Relaxed structures from a DFT study of Cr on Ga's site in Ga2O3 (C2/m)

They can include metastable forms and reference structures, such as a clean host or a free molecule. Learned potentials proposed many of the starting structures, and made any amorphous part.

A periodic cell (CrGa67O102, charge +2, net moment 1 μB), relaxed in HSE06:
170
Lattice="-3.3507 -4.5598 -11.2842 -1.3888 -12.1593 5.641 -10.8679 6.0797 -5.6454" pbc="T T T"
Ga -13.522 -1.513 -15.258
Ga -13.56 1.524 -15.259
O -13.049 -4.559 -13.492
O -13.057 -1.512 -13.486
O -13.072 1.523 -13.493
Ga -10.184 -3.039 -12.947
Ga -10.174 0.004 -12.94
O -9.192 -4.556 -12.66
O -9.194 -1.521 -12.662
Ga -13.401 -6.076 -12.328
Ga -13.404 -3.037 -12.333
Ga -13.409 0.006 -12.331
O -11.513 -6.078 -11.647
O -5.398 -4.56 -11.647
O -11.518 -3.036 -11.64
O -11.515 0.006 -11.644
O -13.571 -7.598 -10.921
O -7.443 -6.086 -10.928
O -13.564 -4.554 -10.921
O -7.444 -3.036 -10.932
O -13.573 -1.514 -10.917
Ga -11.765 -10.634 -10.265
Ga -11.683 -7.587 -10.237
Ga -5.565 -6.077 -10.237
Ga -11.681 -4.551 -10.236
Ga -5.562 -3.039 -10.248
Ga -11.69 -1.516 -10.249
Ga -11.677 1.519 -10.242
O -9.758 -7.592 -9.928
O -3.659 -6.084 -9.904
O -9.762 -4.543 -9.889
O -9.779 -1.514 -9.909
O -9.757 1.514 -9.91
Ga -8.783 -3.021 -9.655
Ga -8.733 -9.077 -9.648
Ga -8.777 -6.067 -9.624
Ga -8.778 -0.006 -9.647
O -11.97 -12.138 -9.09
O -11.965 -9.131 -9.091
O -5.9 -7.601 -9.077
O -12.009 -6.072 -9.079
O -5.919 -4.552 -9.075
O -12.006 -3.021 -9.064
O -5.919 -1.518 -9.091
O -12.003 -0.009 -9.067
O -12.024 3.029 -9.081
O -8.352 -12.144 -7.881
O -8.345 -9.134 -7.874
O -8.32 -6.072 -7.846
O -8.356 -2.951 -7.828
O -8.353 -0.075 -7.837
Ga -5.44 -13.673 -7.307
Ga -5.428 -10.638 -7.308
Ga -11.56 -9.115 -7.3
Ga -5.436 -7.598 -7.303
Ga -11.559 -6.078 -7.304
Ga -5.437 -4.559 -7.307
Ga -11.561 -3.055 -7.297
Ga -5.434 -1.523 -7.329
Ga -11.529 0.016 -7.31
Ga -11.564 3.04 -7.309
O -10.563 -10.636 -7.053
O -4.441 -12.159 -7.023
O -4.444 -9.116 -7.018
O -10.571 -7.596 -7.017
O -4.458 -6.077 -6.993
O -10.555 -4.555 -7.02
O -4.458 -3.036 -7.008
O -10.497 -1.523 -6.978
O -10.549 1.527 -7.022
O -10.587 4.561 -7.017
Ga -8.67 -13.682 -6.71
Ga -8.663 -10.64 -6.689
Ga -8.668 -7.605 -6.696
Ga -8.667 -4.587 -6.663
Ga -2.536 -3.037 -6.689
Cr -8.675 -1.536 -6.686
Ga -8.655 1.533 -6.684
O -6.791 -13.669 -6.022
O -6.781 -10.639 -6.019
O -12.901 -9.125 -6.008
O -6.785 -7.6 -6.006
O -12.9 -6.073 -6.011
O -6.79 -4.543 -6.006
O -6.836 -1.526 -6.047
O -6.788 1.498 -6.015
O -8.833 -12.158 -5.3
O -8.825 -9.114 -5.289
O -8.829 -6.074 -5.27
O -2.7 -4.566 -5.274
O -8.831 -3.016 -5.307
O -2.694 -1.523 -5.285
O -8.833 -0.049 -5.318
O -8.829 3.036 -5.275
Ga -6.942 -12.162 -4.612
Ga -6.941 -9.129 -4.6
Ga -13.069 -7.605 -4.598
Ga -6.947 -6.091 -4.604
Ga -6.928 -3.053 -4.586
Ga -6.933 0.008 -4.589
Ga -6.948 3.041 -4.59
O -5.05 -15.19 -4.27
O -5.038 -12.159 -4.274
O -5.039 -9.124 -4.272
O -11.158 -7.605 -4.271
O -11.152 -4.557 -4.283
O -5.031 -3.041 -4.28
O -11.142 -1.522 -4.291
O -5.032 -0.012 -4.286
O -11.136 1.516 -4.281
O -5.054 -6.08 -4.229
Ga -4.05 -13.677 -3.983
Ga -4.045 -10.643 -3.987
Ga -10.165 -9.12 -3.987
Ga -4.055 -7.603 -3.989
Ga -10.18 -6.083 -3.974
Ga -4.046 -4.564 -3.989
Ga -10.172 -3.042 -3.975
Ga -4.033 -1.526 -3.988
Ga -10.162 -0.005 -3.975
O -7.277 -1.524 -3.455
O -7.302 -10.647 -3.442
O -7.268 -7.592 -3.421
O -7.275 -4.575 -3.424
O -7.294 1.518 -3.444
O -3.579 -13.683 -2.211
O -3.589 -10.638 -2.211
O -9.7 -9.126 -2.211
O -3.645 -7.585 -2.199
O -9.72 -6.079 -2.2
O -3.638 -4.583 -2.199
O -9.699 -3.04 -2.209
O -3.589 -1.527 -2.211
O -3.591 1.517 -2.218
Ga -6.823 -10.656 -1.672
Ga -6.828 -1.512 -1.668
Ga -6.879 -7.649 -1.648
Ga -6.881 -4.519 -1.648
O -5.84 -12.171 -1.371
O -5.85 -9.128 -1.364
O -11.979 -4.557 -1.381
O -5.847 -3.041 -1.374
Ga -3.917 -12.164 -1.055
Ga -3.925 -9.13 -1.055
Ga -10.081 -7.603 -1.058
O -5.907 -6.083 -1.146
Ga -10.084 -4.551 -1.053
Ga -3.923 -3.038 -1.053
Ga -3.928 -0.003 -1.059
Ga -3.846 -6.084 -1.024
O -2.026 -9.106 -0.372
O -8.201 -7.603 -0.359
O -1.991 -6.094 -0.372
O -8.2 -4.561 -0.359
O -2.036 -3.053 -0.369
O -4.085 -10.634 0.354
O -4.059 -7.6 0.352
O -10.256 -6.079 0.363
O -4.055 -4.571 0.352
Ga -2.202 -10.647 1.048
Ga -2.18 -7.607 1.058
O -6.358 -6.079 1.128
Ga -2.172 -4.55 1.056
O -6.419 -9.129 1.351
Ga -5.43 -10.654 1.648
Ga -5.391 -7.646 1.632
O -2.544 -12.163 2.201
O -2.541 -9.12 2.199
O -2.525 -6.078 2.196
Ga -2.098 -12.158 3.978

A periodic cell (CrGa67O102, charge +1, net moment 2 μB), relaxed in HSE06:
170
Lattice="-3.3507 -4.5598 -11.2842 -1.3888 -12.1593 5.641 -10.8679 6.0797 -5.6454" pbc="T T T"
Ga -13.527 -1.515 -15.257
Ga -13.519 1.523 -15.264
O -13.059 -4.559 -13.494
O -13.066 -1.517 -13.484
O -13.07 1.523 -13.486
Ga -10.181 -3.041 -12.95
Ga -10.178 0.001 -12.945
O -9.191 -4.561 -12.665
O -9.192 -1.523 -12.658
Ga -13.402 -6.078 -12.329
Ga -13.41 -3.039 -12.331
Ga -13.41 0.005 -12.33
O -11.513 -6.074 -11.652
O -5.387 -4.56 -11.649
O -11.518 -3.04 -11.645
O -11.517 0.002 -11.64
O -13.565 -7.594 -10.926
O -7.438 -6.081 -10.93
O -13.566 -4.553 -10.921
O -7.439 -3.039 -10.929
O -13.574 -1.518 -10.918
Ga -11.691 -1.519 -10.251
Ga -11.684 -10.635 -10.236
Ga -11.677 -7.598 -10.241
Ga -5.554 -6.076 -10.239
Ga -11.676 -4.558 -10.242
Ga -5.548 -3.041 -10.248
Ga -11.677 1.519 -10.238
O -9.764 -7.599 -9.919
O -3.643 -6.075 -9.907
O -9.76 -4.554 -9.899
O -9.78 -1.522 -9.911
O -9.759 1.511 -9.887
Ga -8.782 -3.031 -9.65
Ga -8.783 -0.014 -9.654
Ga -8.782 -9.122 -9.63
Ga -8.775 -6.082 -9.63
O -12.026 -12.156 -9.077
O -12.019 -9.115 -9.08
O -5.893 -7.596 -9.081
O -12.013 -6.073 -9.083
O -5.909 -4.551 -9.079
O -12.001 -3.029 -9.071
O -5.908 -1.521 -9.086
O -11.999 -0.013 -9.067
O -12.011 3.034 -9.079
O -8.327 -12.162 -7.855
O -8.322 -9.12 -7.855
O -8.319 -6.069 -7.852
O -8.361 -2.961 -7.835
O -8.365 -0.089 -7.83
Ga -5.431 -13.679 -7.305
Ga -5.437 -10.638 -7.304
Ga -11.561 -9.119 -7.306
Ga -5.439 -7.597 -7.305
Ga -11.559 -6.083 -7.308
Ga -5.434 -4.557 -7.309
Ga -11.569 -3.058 -7.302
Ga -5.435 -1.521 -7.322
Ga -11.572 0.016 -7.297
Ga -11.56 3.042 -7.305
O -4.444 -12.157 -7.02
O -10.577 -10.641 -7.008
O -4.451 -9.117 -7.016
O -10.57 -7.599 -7.018
O -4.454 -6.076 -7.01
O -10.562 -4.557 -7.022
O -4.456 -3.034 -7.005
O -10.513 -1.522 -6.979
O -10.563 1.515 -7.018
O -10.57 4.558 -7.013
Ga -8.663 -13.683 -6.705
Ga -8.664 -10.639 -6.7
Ga -8.661 -7.604 -6.698
Ga -8.664 -4.576 -6.682
Ga -2.533 -3.037 -6.685
Cr -8.692 -1.514 -6.685
Ga -8.669 1.543 -6.667
O -6.777 -13.681 -6.011
O -6.78 -10.644 -6.007
O -12.899 -9.122 -6.003
O -6.782 -7.594 -6.007
O -12.898 -6.075 -6.01
O -6.792 -4.533 -6.017
O -6.843 -1.518 -6.048
O -6.793 1.493 -6.015
O -8.828 -12.166 -5.286
O -8.828 -9.122 -5.285
O -8.828 -6.069 -5.283
O -2.698 -4.562 -5.272
O -8.844 -2.993 -5.318
O -2.693 -1.52 -5.279
O -8.846 -0.037 -5.314
O -8.831 3.031 -5.274
Ga -6.938 -12.162 -4.607
Ga -6.949 -9.127 -4.595
Ga -13.062 -7.603 -4.598
Ga -6.948 -6.09 -4.593
Ga -6.935 -3.052 -4.591
Ga -6.934 0.01 -4.59
Ga -6.945 3.049 -4.588
O -5.03 -15.197 -4.267
O -5.031 -12.16 -4.268
O -5.04 -9.123 -4.27
O -11.15 -7.603 -4.27
O -5.041 -6.076 -4.274
O -11.147 -4.557 -4.285
O -5.032 -3.037 -4.283
O -11.16 -1.518 -4.293
O -5.03 -0.006 -4.283
O -11.153 1.521 -4.282
Ga -4.038 -13.678 -3.981
Ga -4.044 -10.639 -3.982
Ga -10.161 -9.121 -3.982
Ga -4.056 -7.6 -3.981
Ga -10.169 -6.081 -3.979
Ga -4.046 -4.561 -3.983
Ga -10.179 -3.034 -3.978
Ga -4.034 -1.522 -3.984
Ga -10.183 -0.001 -3.975
O -7.279 -1.52 -3.459
O -7.303 -10.652 -3.436
O -7.293 -7.606 -3.438
O -7.3 -4.557 -3.447
O -7.296 1.516 -3.444
O -3.585 -13.678 -2.204
O -3.587 -10.639 -2.206
O -9.709 -9.131 -2.203
O -3.592 -7.601 -2.208
O -9.708 -6.079 -2.207
O -3.584 -4.564 -2.21
O -9.705 -3.035 -2.213
O -3.583 -1.524 -2.21
O -3.587 1.514 -2.213
Ga -6.825 -10.643 -1.667
Ga -6.832 -7.603 -1.663
Ga -6.832 -4.561 -1.667
Ga -6.826 -1.522 -1.673
O -5.845 -12.165 -1.366
O -5.845 -9.123 -1.372
O -5.845 -6.081 -1.382
O -11.96 -4.559 -1.378
O -5.839 -3.042 -1.389
Ga -3.93 -9.119 -1.05
Ga -3.933 -6.082 -1.051
Ga -3.925 -3.044 -1.052
Ga -3.925 -0.006 -1.055
Ga -3.921 -12.16 -1.048
Ga -10.051 -7.594 -1.049
Ga -10.051 -4.557 -1.048
O -2.029 -9.11 -0.368
O -8.171 -7.608 -0.361
O -2.031 -6.092 -0.366
O -8.168 -4.558 -0.365
O -2.034 -3.047 -0.365
O -4.084 -10.638 0.359
O -4.092 -7.603 0.36
O -10.217 -6.08 0.362
O -4.087 -4.566 0.356
Ga -2.199 -10.645 1.049
Ga -2.204 -4.555 1.049
Ga -2.214 -7.6 1.053
O -6.425 -9.127 1.367
O -6.422 -6.081 1.367
Ga -5.429 -10.643 1.653
Ga -5.439 -7.603 1.655
O -2.531 -12.162 2.205
O -2.535 -9.123 2.202
O -2.538 -6.077 2.203
Ga -2.08 -12.16 3.981
